Relaxed point defects in Ru2AlNb (Fm-3m)

Each is one defect in a periodic cell, named by the atoms that it adds and removes. Nearby atoms may have rearranged, and its site needn't be the most stable one. Unless it was free, the lattice is the bulk crystal's, which may come from another functional.

One Al vacancy (Al15Nb16Ru32), relaxed in r2SCAN:
63
Lattice="-6.1542 6.1542 -6.1542 6.1542 6.1542 -6.1542 6.1542 -6.1542 -6.1542" pbc="T T T"
Ru 4.616 4.616 -13.846
Al 3.074 3.074 -12.308
Nb 6.154 3.077 -12.308
Nb 3.077 6.154 -12.308
Ru 1.538 1.538 -10.77
Ru 4.617 1.538 -10.77
Ru 7.692 1.538 -10.77
Ru 1.538 4.617 -10.77
Ru 4.616 4.616 -10.771
Ru 1.538 7.692 -10.77
Nb 0 0 -9.282
Al 3.074 0 -9.234
Nb 6.154 0 -9.231
Al 9.234 0 -9.234
Al 0 3.074 -9.234
Nb 3.077 3.077 -9.231
Al 6.154 3.08 -9.228
Nb 0 6.154 -9.231
Al 3.08 6.154 -9.228
Al 0 9.234 -9.234
Ru 1.538 -1.538 -7.692
Ru 4.616 -1.537 -7.693
Ru 7.693 -1.537 -7.693
Ru -1.538 1.538 -7.692
Ru 1.538 1.538 -7.692
Ru 4.616 1.537 -7.693
Ru 7.693 1.537 -7.693
Ru -1.537 4.616 -7.693
Ru 1.537 4.616 -7.693
Ru 4.616 4.616 -7.692
Ru -1.537 7.693 -7.693
Ru 1.537 7.693 -7.693
Al 3.08 -3.08 -6.154
Nb 6.154 -3.128 -6.154
Al 0 0 -6.154
Nb 3.077 0 -6.154
Al 6.154 0 -6.154
Al -3.08 3.08 -6.154
Nb 0 3.077 -6.154
Al 3.08 3.08 -6.154
Nb 6.154 3.128 -6.154
Nb -3.128 6.154 -6.154
Al 0 6.154 -6.154
Nb 3.128 6.154 -6.154
Ru 4.616 -4.616 -4.616
Ru 1.538 -1.538 -4.617
Ru 4.616 -1.537 -4.616
Ru -1.538 1.538 -4.617
Ru 1.538 1.538 -4.617
Ru 4.616 1.537 -4.616
Ru -4.616 4.616 -4.616
Ru -1.537 4.616 -4.616
Ru 1.537 4.616 -4.616
Ru 4.616 4.616 -4.616
Nb 3.077 -3.077 -3.077
Al 3.074 0 -3.074
Nb -3.077 3.077 -3.077
Al 0 3.074 -3.074
Nb 3.077 3.077 -3.077
Nb 0 0 -3.026
Ru 1.538 -1.538 -1.538
Ru -1.538 1.538 -1.538
Ru 1.538 1.538 -1.538
